Relaxed point defects in OBiCl (P4/nmm)

Each is one defect in a periodic cell, named by the atoms that it adds and removes. Nearby atoms may have rearranged, and its site needn't be the most stable one. Unless it was free, the lattice is the bulk crystal's, which may come from another functional.

O in place of one Bi atom (Bi15Cl16O17, charge -3), loosely relaxed in r2SCAN+rVV10:
48
Lattice="0 7.7735 -7.3765 7.7735 0 -7.3765 -7.7735 0 -7.3765" pbc="T T T"
Cl -1.051 6.614 -19.419
Cl 1.021 4.981 -17.391
Bi -0.911 3.027 -16.088
Bi -4.905 6.84 -15.971
Bi -0.958 6.832 -15.966
Bi 2.971 6.844 -15.925
O 0.956 3.111 -14.92
O -2.805 2.849 -14.718
O -4.807 4.813 -14.726
O -0.994 4.896 -14.747
O 2.966 4.9 -14.724
O -2.908 6.798 -14.745
O 0.976 6.798 -14.72
O 4.972 6.874 -14.706
O -0.667 1.059 -13.874
Bi 0.987 4.749 -13.505
Bi -2.899 4.863 -13.46
Bi 4.872 4.856 -13.449
Cl 2.907 2.911 -12.253
Cl -4.831 6.774 -12.2
Cl 2.925 6.755 -12.162
Cl -4.84 2.962 -12.146
Cl -0.972 6.802 -12.139
Cl -1.067 3.122 -11.971
Cl -2.835 0.962 -10.017
Cl 4.774 0.976 -10.031
Cl 1.04 4.74 -10.014
Cl 0.981 0.972 -9.943
Cl 4.8 4.83 -9.943
Cl -2.97 4.888 -9.91
Bi -0.902 6.68 -8.705
Bi -4.906 2.868 -8.59
Bi -0.966 2.88 -8.59
Bi 2.969 2.87 -8.551
O 6.983 0.967 -7.946
O -4.764 0.967 -7.487
O 0.965 6.608 -7.529
O -2.906 2.912 -7.361
O -0.993 4.824 -7.362
O -0.971 0.968 -7.345
O 2.918 0.976 -7.299
O 0.972 2.921 -7.343
Bi -3.062 0.967 -6.13
Bi 0.98 0.967 -6.097
Bi 0.99 4.959 -6.125
Bi 5.036 0.975 -5.94
Cl -0.971 2.913 -4.768
Cl 1.118 0.969 -2.747

O in place of one Bi atom (Bi15Cl16O17, charge -5), loosely relaxed in r2SCAN+rVV10:
48
Lattice="0 7.7735 -7.3765 7.7735 0 -7.3765 -7.7735 0 -7.3765" pbc="T T T"
Cl -0.897 6.875 -19.749
Cl 0.923 5.036 -17.457
Bi -1.043 2.932 -16.093
Bi -4.834 6.727 -16.085
Bi 2.783 6.727 -15.878
Bi -0.986 6.783 -15.768
O 0.925 3.034 -15.246
O 4.838 6.784 -14.796
O 2.92 4.739 -14.718
O -1.027 4.752 -14.71
O -3.012 6.733 -14.715
O 0.987 6.812 -14.641
Bi -2.893 4.873 -13.508
Bi 4.897 4.897 -13.535
Bi 1.179 3.905 -13.306
O 1.913 1.937 -13.099
Cl -1.096 2.838 -12.158
Cl -4.932 6.676 -12.159
Cl -1.015 6.75 -12.167
Cl 2.977 6.803 -12.17
Cl -4.871 2.897 -12.145
Cl 3.473 3.47 -11.564
Cl -2.738 0.917 -10.073
Cl 4.697 0.859 -10.033
Cl 0.988 0.98 -9.958
Cl 0.865 4.691 -10.03
Cl -2.92 4.85 -9.974
Cl 5.161 5.155 -9.924
Bi -4.88 2.888 -8.815
Bi 2.835 2.832 -8.567
Bi -0.903 6.859 -8.648
Bi -1.042 2.775 -8.498
O -4.749 0.922 -7.858
O 6.652 1.004 -7.583
O 1.009 6.643 -7.579
O 4.805 2.911 -7.407
O -0.986 4.832 -7.416
O 2.916 4.799 -7.402
O 2.894 0.949 -7.339
O -0.948 0.978 -7.266
O -3.031 2.917 -7.339
O 0.953 2.891 -7.337
Bi 4.957 0.948 -6.199
Bi 0.953 4.948 -6.194
Bi 0.882 0.873 -6.036
Bi -3.904 1.2 -5.908
Cl -0.971 2.97 -4.797
Cl 0.903 0.9 -2.749

O in place of one Bi atom (Bi15Cl16O17, charge +2, atomic moments summing to 2.5 μB), loosely relaxed in r2SCAN+rVV10:
48
Lattice="0 7.7735 -7.3765 7.7735 0 -7.3765 -7.7735 0 -7.3765" pbc="T T T"
Cl -1.163 6.626 -19.558
Cl 0.919 4.894 -17.394
Bi -0.875 3.087 -16.053
Bi -4.706 6.918 -16.051
Bi 2.854 6.829 -15.993
Bi -0.941 6.85 -16.01
O 0.957 3.097 -14.828
O 4.859 6.836 -14.798
O -0.766 0.831 -14.724
O -2.897 2.897 -14.733
O -4.891 4.892 -14.733
O -1.002 4.905 -14.747
O 2.958 4.903 -14.718
O -2.888 6.79 -14.746
O 0.958 6.789 -14.723
O -6.96 7.021 -14.726
O 0.45 0.466 -14.19
Bi -2.929 4.86 -13.566
Bi 4.873 4.886 -13.558
Bi 0.986 4.779 -13.448
Cl -4.852 2.938 -12.168
Cl -1.157 3.09 -12.163
Cl 3.038 3.055 -12.173
Cl -4.703 6.635 -12.165
Cl -1.02 6.768 -12.15
Cl 2.982 6.845 -12.149
Cl -2.897 0.935 -10.018
Cl 0.969 0.986 -10.03
Cl 4.883 0.966 -9.898
Cl -2.923 4.869 -9.946
Cl 0.951 4.898 -9.898
Cl 4.854 4.872 -9.889
Bi -1.157 6.632 -8.927
Bi -0.962 2.87 -8.614
Bi 2.914 2.93 -8.622
Bi -4.932 2.859 -8.543
O -4.702 0.975 -7.446
O -0.955 4.875 -7.421
O -1.002 0.975 -7.346
O 2.878 0.975 -7.326
O 0.96 2.894 -7.326
O -2.889 2.973 -7.342
Bi 0.904 0.922 -6.087
Bi -3.013 1.003 -6.07
Bi 4.723 0.952 -6.041
Bi 0.937 4.739 -6.04
Cl -0.943 2.999 -4.773
Cl 0.989 1.006 -2.584

O in place of one Bi atom (Bi15Cl16O17, charge -2, atomic moments summing to 0.9 μB), loosely relaxed in r2SCAN+rVV10:
48
Lattice="0 7.7735 -7.3765 7.7735 0 -7.3765 -7.7735 0 -7.3765" pbc="T T T"
Cl -0.982 6.797 -19.599
Cl 0.97 4.822 -17.288
Bi -1.103 2.835 -16.065
Bi 2.902 6.768 -15.957
Bi -4.905 6.837 -15.95
Bi -0.958 6.762 -15.945
O 0.927 2.847 -14.726
O -4.849 4.85 -14.736
O -0.93 4.801 -14.736
O 2.882 4.795 -14.735
O 4.821 6.747 -14.733
O -2.877 6.754 -14.727
O 0.977 6.773 -14.683
O 1.013 1.72 -13.919
Bi -2.912 4.837 -13.464
Bi 0.979 4.826 -13.402
Bi 4.868 4.845 -13.445
Cl -1.047 2.949 -12.162
Cl 3.022 2.986 -12.175
Cl -4.82 6.759 -12.169
Cl -4.864 2.899 -12.144
Cl -0.948 6.759 -12.138
Cl 2.892 6.771 -12.141
Cl -2.849 0.992 -10.014
Cl 4.767 0.982 -10.046
Cl 0.978 4.76 -10.024
Cl 0.978 0.95 -9.944
Cl -2.949 4.807 -9.944
Cl 4.888 4.853 -9.949
Bi -4.7 2.862 -8.671
Bi -0.925 2.902 -8.604
Bi 2.88 2.917 -8.61
Bi -0.927 6.817 -8.585
O 6.568 0.962 -7.554
O -4.676 0.97 -7.501
O 0.967 6.676 -7.486
O 2.913 0.959 -7.364
O -2.876 2.925 -7.376
O 4.821 2.932 -7.388
O -0.975 4.838 -7.353
O -0.963 0.961 -7.348
O 0.978 2.92 -7.343
Bi 4.944 0.948 -6.129
Bi -3.015 0.952 -6.116
Bi 0.979 0.992 -6.105
Bi 0.974 4.992 -6.116
Cl -0.962 2.904 -4.773
Cl 0.958 0.962 -2.588

O in place of one Bi atom (Bi15Cl16O17, charge -4, atomic moments summing to 0.9 μB), loosely relaxed in r2SCAN+rVV10:
48
Lattice="0 7.7735 -7.3765 7.7735 0 -7.3765 -7.7735 0 -7.3765" pbc="T T T"
Cl -0.974 6.796 -19.679
Cl 0.926 4.986 -17.442
Bi -1.075 2.861 -16.062
Bi -4.909 6.695 -16.061
Bi -1.003 6.77 -15.854
Bi 2.825 6.757 -15.948
O 0.857 3.004 -15.132
O 2.901 4.808 -14.775
O 4.816 6.753 -14.758
O -1.022 4.785 -14.711
O -2.987 6.748 -14.712
O 0.964 6.756 -14.678
Bi 1.061 4.344 -13.484
Bi -2.91 4.862 -13.473
Bi 4.861 4.858 -13.519
O 2.449 2.448 -13.376
Cl -0.994 2.846 -12.194
Cl -4.926 6.776 -12.193
Cl -1.013 6.754 -12.169
Cl 2.914 6.762 -12.157
Cl -4.892 2.878 -12.147
Cl 3.325 3.321 -11.508
Cl -2.782 0.923 -10.064
Cl 4.736 0.846 -10
Cl 0.973 0.968 -9.967
Cl 0.851 4.731 -10
Cl -2.948 4.822 -9.975
Cl 5.055 5.051 -9.891
Bi -4.93 2.841 -8.687
Bi -1.015 2.82 -8.571
Bi -0.947 6.822 -8.614
Bi 2.841 2.836 -8.54
O -4.774 0.854 -7.755
O 6.637 0.964 -7.535
O 0.968 6.63 -7.536
O -2.963 2.897 -7.398
O 4.808 2.903 -7.363
O -1.017 4.812 -7.38
O 2.907 4.804 -7.364
O 2.882 0.927 -7.328
O -1.008 0.96 -7.303
O 0.931 2.878 -7.328
Bi 4.949 0.932 -6.155
Bi 0.935 4.943 -6.156
Bi 0.874 0.869 -6.073
Bi -3.441 1.062 -6.103
Cl -1.008 2.91 -4.782
Cl 0.9 0.898 -2.696

Cl in place of one Bi atom (Bi15Cl17O16, charge +2, atomic moments summing to 1.7 μB), loosely relaxed in r2SCAN+rVV10:
48
Lattice="0 7.7735 -7.3765 7.7735 0 -7.3765 -7.7735 0 -7.3765" pbc="T T T"
Cl -0.981 6.794 -19.595
Cl 0.974 4.822 -17.288
Bi -1.16 2.871 -16.118
Bi -4.9 6.611 -16.118
Bi -0.951 6.819 -15.963
Bi 2.891 6.849 -15.95
O 2.865 4.828 -14.772
O -0.95 4.821 -14.746
O -2.949 6.819 -14.747
O 0.977 6.825 -14.668
O 4.827 6.778 -14.718
O 0.988 2.685 -14.636
Cl 1.257 1.251 -14.18
Bi -2.912 4.857 -13.599
Bi 4.852 4.843 -13.452
Bi 1.024 4.975 -13.37
Cl 2.955 2.95 -12.176
Cl -4.812 2.957 -12.157
Cl -1.007 6.764 -12.161
Cl -1.154 3.091 -12.141
Cl -4.678 6.619 -12.145
Cl 2.865 6.743 -12.13
Cl 0.953 0.951 -9.974
Cl 4.847 1.002 -10.009
Cl -2.944 4.828 -9.958
Cl 1.006 4.844 -10.012
Cl 4.866 4.864 -9.964
Cl -2.949 0.969 -9.912
Bi -4.634 3.139 -8.893
Bi 2.844 2.842 -8.643
Bi -0.921 2.889 -8.571
Bi -0.954 6.818 -8.576
O 6.684 0.996 -7.468
O 0.999 6.681 -7.468
O -2.945 2.861 -7.399
O 4.823 2.935 -7.41
O 2.937 4.821 -7.408
O -5.083 0.983 -7.261
O -0.946 0.973 -7.293
O 2.921 0.978 -7.333
O 0.981 2.918 -7.335
O -0.991 4.825 -7.344
Bi 4.973 0.943 -6.081
Bi 1.036 1.036 -6.061
Bi 0.943 4.967 -6.08
Bi -2.794 1.025 -5.994
Cl -1.03 2.859 -4.754
Cl 0.961 0.955 -2.563

Cl in place of one Bi atom (Bi15Cl17O16, charge +4, atomic moments summing to 1.7 μB), loosely relaxed in r2SCAN+rVV10:
48
Lattice="0 7.7735 -7.3765 7.7735 0 -7.3765 -7.7735 0 -7.3765" pbc="T T T"
Cl -1.079 6.692 -19.567
Cl 0.995 4.812 -17.271
Bi -1.151 2.811 -16.149
Bi -4.959 6.62 -16.15
Bi -0.937 6.834 -16.038
Bi 2.894 6.835 -15.972
O 2.876 4.836 -14.757
O -0.979 4.854 -14.769
O -2.916 6.791 -14.771
O 4.81 6.742 -14.692
O 0.984 6.838 -14.7
O 0.97 2.681 -14.524
Cl 1.261 1.257 -14.075
Bi -2.898 4.873 -13.749
Bi 4.83 4.826 -13.525
Bi 1.008 5.058 -13.366
Cl -4.829 2.941 -12.186
Cl -1.41 3.355 -12.169
Cl -4.415 6.362 -12.171
Cl -0.976 6.794 -12.178
Cl 3.094 3.088 -12.149
Cl 2.867 6.74 -12.122
Cl 0.985 0.982 -10.071
Cl 4.855 1.006 -10.008
Cl 1.01 4.851 -10.009
Cl -2.96 0.992 -9.894
Cl -2.959 4.811 -9.875
Cl 4.863 4.861 -9.923
Bi -4.652 3.119 -8.895
Bi 2.838 2.835 -8.688
Bi -0.935 2.891 -8.596
Bi -0.942 6.83 -8.552
O 2.939 0.978 -7.352
O 6.639 0.983 -7.446
O -2.934 2.873 -7.382
O 0.982 2.936 -7.352
O 4.821 2.955 -7.411
O 2.957 4.819 -7.41
O 0.986 6.636 -7.446
O -0.931 0.982 -7.324
O -1.027 4.807 -7.315
O -5.089 0.967 -7.15
Bi 4.913 0.934 -6.061
Bi 1.055 1.052 -6.062
Bi 0.938 4.91 -6.061
Bi -2.713 1.006 -5.991
Cl -1.031 2.864 -4.746
Cl 0.959 0.955 -2.524

Cl in place of one Bi atom (Bi15Cl17O16, charge -2), loosely relaxed in r2SCAN+rVV10:
48
Lattice="0 7.7735 -7.3765 7.7735 0 -7.3765 -7.7735 0 -7.3765" pbc="T T T"
Cl -1.161 6.57 -19.496
Cl 0.95 4.955 -17.446
Bi -0.911 3.008 -16.016
Bi -4.873 6.822 -16.032
Bi -0.974 6.823 -16.028
Bi 2.949 6.824 -15.967
O 0.992 3.178 -14.974
O -1.008 4.883 -14.776
O 2.953 4.916 -14.752
O -2.914 6.789 -14.79
O 0.958 6.804 -14.754
O -2.858 2.846 -14.722
O 4.898 6.872 -14.72
O -0.795 0.967 -14.545
Bi 0.991 4.792 -13.532
Bi 4.864 4.834 -13.47
Bi -2.913 4.881 -13.48
Cl 0.482 0.979 -13.43
Cl 2.921 2.908 -12.256
Cl -4.84 6.799 -12.214
Cl -0.983 6.819 -12.176
Cl -4.853 2.897 -12.145
Cl -1.179 3.158 -12.065
Cl 2.918 6.817 -12.149
Cl -2.816 0.962 -10.071
Cl 0.971 4.756 -10.068
Cl 0.966 0.974 -9.966
Cl 4.883 0.974 -9.919
Cl 4.855 4.754 -9.95
Cl -2.923 4.973 -9.929
Bi -0.974 2.898 -8.658
Bi -4.873 2.898 -8.646
Bi 2.949 2.891 -8.592
Bi -0.915 6.722 -8.625
O -4.714 0.971 -7.588
O 1.001 6.537 -7.596
O -0.987 0.972 -7.404
O -2.911 2.927 -7.411
O 0.953 2.917 -7.383
O -1.007 4.842 -7.394
O 2.957 4.796 -7.385
O 2.913 0.976 -7.299
Bi -3.054 0.974 -6.191
Bi 0.99 4.92 -6.159
Bi 0.908 0.973 -6.125
Bi 4.853 0.974 -6.001
Cl -0.987 2.899 -4.806
Cl 0.964 0.969 -2.599

Cl in place of one Bi atom (Bi15Cl17O16, charge -4), loosely relaxed in r2SCAN+rVV10:
48
Lattice="0 7.7735 -7.3765 7.7735 0 -7.3765 -7.7735 0 -7.3765" pbc="T T T"
Cl -1.221 6.358 -19.364
Cl 1.031 5.005 -17.415
Bi -0.952 2.971 -16.12
Bi -4.915 6.83 -16.032
Bi -0.94 6.839 -15.977
Bi 2.99 6.865 -15.897
O 0.921 3.1 -14.972
O -4.853 4.859 -14.754
O -0.988 4.917 -14.781
O 2.912 4.861 -14.756
O -2.915 6.82 -14.813
O -2.794 2.943 -14.712
O 0.976 6.797 -14.711
O 4.974 6.768 -14.707
Bi 0.968 4.746 -13.542
Bi 4.845 4.821 -13.494
Bi -2.92 4.899 -13.504
Bi -2.206 0.969 -13.412
Cl 0.346 0.969 -12.893
Cl 2.93 2.93 -12.295
Cl -4.853 2.965 -12.169
Cl -4.817 6.773 -12.234
Cl -0.989 6.84 -12.161
Cl 2.931 6.765 -12.196
Cl -1.215 3.368 -11.96
Cl -2.793 0.974 -10.078
Cl 4.646 0.989 -10.124
Cl 1.057 4.711 -10.043
Cl 4.737 4.785 -9.923
Cl -3.03 4.923 -9.897
Cl 1.026 0.98 -9.822
Bi -0.95 6.74 -8.737
Bi -4.924 2.883 -8.641
Bi -0.949 2.884 -8.597
Bi 2.991 2.857 -8.519
O 6.609 0.969 -7.904
O -4.768 0.964 -7.557
O 0.934 6.611 -7.612
O -0.958 0.973 -7.356
O -2.918 2.891 -7.43
O -0.989 4.807 -7.39
O 2.938 0.975 -7.293
O 0.973 2.931 -7.331
Bi -3.075 0.97 -6.183
Bi 0.968 4.973 -6.172
Bi 1.046 0.975 -6.095
Cl -0.992 2.879 -4.79
Cl 1.021 0.97 -2.709

Cl in place of one Bi atom (Bi15Cl17O16, charge +3, atomic moments summing to 2.5 μB), loosely relaxed in r2SCAN+rVV10:
48
Lattice="0 7.7735 -7.3765 7.7735 0 -7.3765 -7.7735 0 -7.3765" pbc="T T T"
Cl -1.082 6.696 -19.578
Cl 0.982 4.811 -17.278
Bi -1.17 2.856 -16.11
Bi -4.914 6.601 -16.108
Bi -0.972 6.797 -15.984
Bi 2.879 6.854 -15.984
O 2.88 4.835 -14.791
O -0.951 4.833 -14.739
O 4.816 6.748 -14.733
O -2.937 6.82 -14.74
O 0.976 6.834 -14.689
O 0.994 2.7 -14.587
Cl 1.291 1.287 -14.105
Bi 4.836 4.825 -13.569
Bi -2.911 4.859 -13.579
Bi 0.986 5.024 -13.382
Cl 3.097 3.094 -12.158
Cl -4.827 2.939 -12.147
Cl -1.171 3.089 -12.136
Cl -4.679 6.603 -12.14
Cl 2.884 6.723 -12.135
Cl -0.999 6.773 -12.15
Cl 0.975 0.973 -10.008
Cl 4.847 1.008 -10.008
Cl -2.959 4.812 -9.97
Cl 1.013 4.844 -10.01
Cl -2.962 0.977 -9.901
Cl 4.866 4.865 -9.914
Bi -4.635 3.138 -8.953
Bi -0.915 2.876 -8.603
Bi 2.861 2.859 -8.639
Bi -0.933 6.839 -8.581
O 6.662 0.978 -7.458
O 0.98 6.658 -7.457
O -2.937 2.875 -7.421
O 4.821 2.931 -7.386
O -1.021 4.815 -7.359
O 2.933 4.819 -7.384
O -0.936 0.972 -7.316
O 2.923 0.974 -7.34
O 0.979 2.921 -7.343
O -5.069 0.991 -7.212
Bi 1.037 1.04 -6.067
Bi 4.947 0.954 -6.074
Bi 0.955 4.939 -6.07
Bi -2.743 0.988 -6.008
Cl -1.05 2.879 -4.758
Cl 0.958 0.951 -2.535

Cl in place of one Bi atom (Bi15Cl17O16, charge +1, atomic moments summing to 0.9 μB), loosely relaxed in r2SCAN+rVV10:
48
Lattice="0 7.7735 -7.3765 7.7735 0 -7.3765 -7.7735 0 -7.3765" pbc="T T T"
Cl -0.995 6.777 -19.597
Cl 0.982 4.826 -17.307
Bi -1.161 2.895 -16.092
Bi -4.874 6.611 -16.094
Bi -0.956 6.815 -15.943
Bi 2.877 6.872 -15.95
O 2.864 4.824 -14.794
O 0.999 2.691 -14.672
O -0.92 4.817 -14.743
O -2.954 6.848 -14.743
O 0.974 6.821 -14.66
O 4.83 6.779 -14.736
Cl 1.261 1.256 -14.195
Bi 4.851 4.843 -13.475
Bi -2.917 4.852 -13.492
Bi 0.991 4.944 -13.384
Cl -1.023 2.943 -12.161
Cl 2.956 2.952 -12.187
Cl -4.826 6.749 -12.164
Cl -4.838 2.934 -12.136
Cl 2.876 6.734 -12.136
Cl -0.989 6.783 -12.141
Cl 4.841 0.996 -10.007
Cl -2.94 4.832 -10.008
Cl 1 4.838 -10.01
Cl 4.862 4.858 -9.953
Cl 0.95 0.947 -9.928
Cl -2.946 0.978 -9.931
Bi -4.637 3.135 -8.913
Bi 2.852 2.847 -8.613
Bi -0.902 2.873 -8.572
Bi -0.952 6.821 -8.584
O 6.702 0.99 -7.472
O 0.993 6.699 -7.474
O -2.949 2.86 -7.42
O 4.827 2.918 -7.397
O -0.99 4.828 -7.362
O 2.92 4.824 -7.397
O -5.078 0.995 -7.296
O -0.949 0.97 -7.285
O 2.914 0.977 -7.32
O 0.98 2.911 -7.324
Bi 5.002 0.967 -6.07
Bi 0.968 4.997 -6.071
Bi -2.825 0.99 -6.009
Bi 1.033 1.033 -6.04
Cl -1.036 2.872 -4.76
Cl 0.96 0.955 -2.578

Cl in place of one Bi atom (Bi15Cl17O16, charge -1, atomic moments summing to 0.9 μB), loosely relaxed in r2SCAN+rVV10:
48
Lattice="0 7.7735 -7.3765 7.7735 0 -7.3765 -7.7735 0 -7.3765" pbc="T T T"
Cl -1.142 6.611 -19.505
Cl 0.938 4.939 -17.446
Bi -0.919 3.06 -16.068
Bi -0.977 6.837 -16.029
Bi 2.924 6.826 -15.993
Bi -4.835 6.857 -16.003
O 0.974 3.164 -14.964
O -1.01 4.898 -14.784
O 2.955 4.913 -14.766
O -2.912 6.788 -14.76
O 0.962 6.809 -14.767
O 4.892 6.859 -14.747
O -0.823 0.97 -14.611
Cl 0.504 0.864 -13.655
Bi 0.992 4.8 -13.54
Bi 4.854 4.846 -13.468
Bi -2.909 4.868 -13.491
Cl 2.894 2.924 -12.245
Cl -1.006 3.007 -12.158
Cl -4.849 6.789 -12.209
Cl -0.977 6.814 -12.167
Cl -4.843 2.888 -12.143
Cl 2.928 6.83 -12.149
Cl -2.832 0.97 -10.051
Cl 0.968 0.973 -9.962
Cl -2.862 4.927 -9.972
Cl 0.936 4.86 -9.981
Cl 4.888 0.97 -9.916
Cl 4.834 4.794 -9.945
Bi -0.985 6.662 -8.698
Bi -4.872 2.897 -8.63
Bi -0.97 2.883 -8.63
Bi 2.942 2.901 -8.583
O -4.71 0.986 -7.54
O 0.985 6.646 -7.485
O -0.993 0.969 -7.377
O -2.898 2.933 -7.388
O 0.959 2.909 -7.354
O 4.903 2.852 -7.358
O -0.98 4.845 -7.387
O 2.931 4.824 -7.361
O 2.908 0.966 -7.315
Bi -3.04 0.986 -6.145
Bi 0.908 0.957 -6.11
Bi 0.977 4.884 -6.091
Bi 4.797 0.957 -6.015
Cl -0.979 2.906 -4.786
Cl 0.962 0.971 -2.575

Cl in place of one Bi atom (Bi15Cl17O16, charge -3, atomic moments summing to 0.8 μB), loosely relaxed in r2SCAN+rVV10:
48
Lattice="0 7.7735 -7.3765 7.7735 0 -7.3765 -7.7735 0 -7.3765" pbc="T T T"
Cl -1.102 6.491 -19.533
Cl 1.01 4.97 -17.439
Bi -0.947 2.919 -16.076
Bi -0.968 6.8 -15.99
Bi 2.955 6.786 -16.006
Bi -4.927 6.855 -15.986
O 0.947 3.096 -14.982
O 2.941 4.838 -14.778
O -4.846 4.866 -14.754
O -0.997 4.884 -14.761
O 4.903 6.741 -14.764
O -2.916 6.803 -14.777
O -2.868 2.951 -14.735
O 0.999 6.777 -14.741
Bi 0.999 4.756 -13.574
Bi 4.872 4.816 -13.486
Bi -2.942 4.907 -13.51
Cl 0.301 1.297 -12.726
Cl 3.003 2.974 -12.254
Cl -4.829 2.898 -12.174
Cl -4.865 6.796 -12.227
Cl -0.953 6.819 -12.166
Cl 2.949 6.776 -12.203
Cl -1.123 3.264 -11.951
Cl -2.784 0.942 -10.056
Cl 4.697 0.971 -10.114
Cl 1.064 4.761 -10.017
Cl 4.81 4.841 -9.956
Cl -2.967 4.882 -9.953
Cl 1.061 0.947 -9.772
Bi -0.926 6.775 -8.678
Bi -4.901 2.861 -8.645
Bi -0.951 2.877 -8.601
Bi 2.959 2.916 -8.598
O 6.57 0.957 -7.756
O -4.758 0.979 -7.509
O 0.937 6.676 -7.501
O -0.96 0.953 -7.354
O -2.894 2.892 -7.413
O 1.002 2.898 -7.354
O -0.968 4.8 -7.398
O 3.013 0.952 -7.342
Bi 5.064 0.924 -6.203
Bi -3.051 0.977 -6.151
Bi 1.016 0.955 -6.121
Bi 0.956 4.953 -6.144
Cl -0.959 2.868 -4.801
Cl 0.99 0.955 -2.667

Bi in place of one O atom (Bi17Cl16O15, charge +1), loosely relaxed in r2SCAN+rVV10:
48
Lattice="0 7.7735 -7.3765 7.7735 0 -7.3765 -7.7735 0 -7.3765" pbc="T T T"
Cl -1.071 6.703 -19.66
Cl 0.364 4.902 -17.573
Bi -4.833 6.471 -16.241
Bi -1.029 2.894 -15.919
Bi -1.065 6.831 -15.935
Bi 2.914 6.991 -15.934
O 2.908 4.914 -14.861
O 0.821 2.998 -14.752
O -3.034 6.815 -14.753
O -0.957 0.929 -14.685
O -2.943 2.887 -14.672
O -1.043 4.92 -14.702
O 0.975 6.81 -14.743
O 4.844 6.808 -14.743
Bi 4.772 4.794 -13.579
Bi 0.96 4.805 -13.539
Bi -2.936 4.875 -13.494
Bi 0.945 1.015 -13.324
Cl -0.965 2.96 -12.191
Cl -4.865 2.845 -12.137
Cl 2.897 2.901 -12.088
Cl -4.929 6.723 -12.089
Cl -0.97 6.812 -12.09
Cl 2.943 6.766 -12.113
Cl -2.585 0.932 -10.177
Cl -2.553 4.805 -10.054
Cl 4.824 0.918 -9.95
Cl 0.894 4.707 -9.958
Cl 4.866 4.774 -9.975
Cl 0.96 0.955 -9.921
Bi -5.008 3.987 -9.614
Bi -0.975 2.803 -8.56
Bi 2.894 2.864 -8.571
Bi -0.926 6.814 -8.563
Bi -4.841 1.541 -8.166
O -1.023 4.789 -7.372
O 1.033 6.763 -7.397
O 2.927 0.978 -7.277
O -2.945 2.678 -7.292
O 0.968 2.842 -7.308
O 2.897 4.77 -7.347
O -0.965 0.894 -7.211
Bi 0.923 4.878 -6.16
Bi 0.989 0.901 -6.039
Bi 4.948 0.922 -6.024
Bi -2.704 0.946 -5.783
Cl -1.062 2.789 -4.756
Cl 0.815 0.966 -2.583

Bi in place of one O atom (Bi17Cl16O15, charge +3), loosely relaxed in r2SCAN+rVV10:
48
Lattice="0 7.7735 -7.3765 7.7735 0 -7.3765 -7.7735 0 -7.3765" pbc="T T T"
Cl -0.935 6.236 -19.389
Cl 1.1 4.805 -17.442
Bi -4.825 6.567 -16.349
Bi 2.976 6.784 -16.128
Bi -0.921 2.839 -15.976
Bi -0.979 6.755 -16.014
O 1.077 2.97 -14.892
O 2.97 4.87 -14.896
O -0.959 4.843 -14.807
O 1.003 6.808 -14.844
O 4.847 6.805 -14.785
O -2.911 6.851 -14.84
O -0.983 0.981 -14.63
Bi 4.841 4.801 -13.589
Bi -2.935 4.928 -13.605
Bi 1.04 4.88 -13.62
Bi -0.412 0.994 -12.159
Cl -4.832 2.906 -12.207
Cl 2.94 2.891 -12.211
Cl -4.823 6.839 -12.217
Cl 2.944 6.802 -12.217
Cl -0.963 6.887 -12.216
Cl -0.961 3.517 -11.982
Cl 1.095 4.92 -10.055
Cl -2.828 0.968 -10.049
Cl 1.02 0.96 -9.962
Cl 4.897 0.971 -9.999
Cl 4.82 4.81 -10.035
Cl -2.964 4.911 -10.02
Bi -4.809 3.15 -8.961
Bi 2.984 2.927 -8.759
Bi -0.981 2.956 -8.63
Bi -0.926 6.884 -8.582
O 2.882 0.971 -7.505
O -2.921 2.854 -7.455
O 1.001 2.901 -7.47
O 2.963 4.842 -7.537
O 1.086 6.761 -7.496
O -0.91 0.968 -7.427
O 4.844 2.914 -7.418
O -0.955 4.868 -7.423
Bi -5.94 0.977 -6.605
Bi 0.999 0.964 -6.182
Bi 4.641 0.98 -6.245
Bi 1.047 4.816 -6.245
Bi -2.631 0.968 -6.055
Cl -0.954 2.822 -4.843
Cl 1.07 0.968 -2.525

Bi in place of one O atom (Bi17Cl16O15, charge +5), loosely relaxed in r2SCAN+rVV10:
48
Lattice="0 7.7735 -7.3765 7.7735 0 -7.3765 -7.7735 0 -7.3765" pbc="T T T"
Cl -1.132 6.712 -19.338
Cl 1.015 4.853 -17.408
Bi -0.936 6.776 -15.956
Bi 2.903 6.882 -16.027
Bi -1.003 2.808 -15.874
O 2.914 4.851 -14.928
O -2.903 6.797 -14.864
O -0.938 4.789 -14.756
O 0.938 2.682 -14.661
O 0.992 6.792 -14.729
O 4.795 6.798 -14.736
O -6.808 7.043 -14.699
O -1.105 0.968 -14.502
Bi 1.052 4.794 -13.589
Bi 4.804 4.774 -13.614
Bi -2.959 4.951 -13.604
Bi 0.321 0.96 -12.567
Cl 2.875 2.721 -12.323
Cl -4.909 6.981 -12.311
Cl -4.89 3.027 -12.177
Cl 2.89 6.689 -12.175
Cl -0.954 6.872 -12.155
Cl -1.152 2.995 -11.982
Cl 4.896 4.66 -10.147
Cl 1.014 4.863 -10.058
Cl -2.858 5.07 -10.145
Cl 4.864 0.972 -9.968
Cl -3.005 0.969 -9.945
Cl 0.913 0.98 -9.913
Bi -4.573 3.416 -9.292
Bi 3.162 6.299 -9.266
Bi 2.921 2.833 -8.654
Bi -0.92 2.935 -8.571
Bi -1.009 6.911 -8.501
Bi -5.54 1.006 -7.558
O -2.922 2.907 -7.5
O 2.917 4.86 -7.546
O -0.887 0.973 -7.354
O 2.871 0.973 -7.38
O 0.994 2.931 -7.356
O 4.796 2.917 -7.356
O -0.941 4.929 -7.382
Bi 1.056 4.922 -6.218
Bi 0.997 0.968 -6.087
Bi 4.681 0.974 -6.07
Bi -2.574 0.973 -5.917
Cl -0.965 2.851 -4.782
Cl 1.132 0.979 -2.559
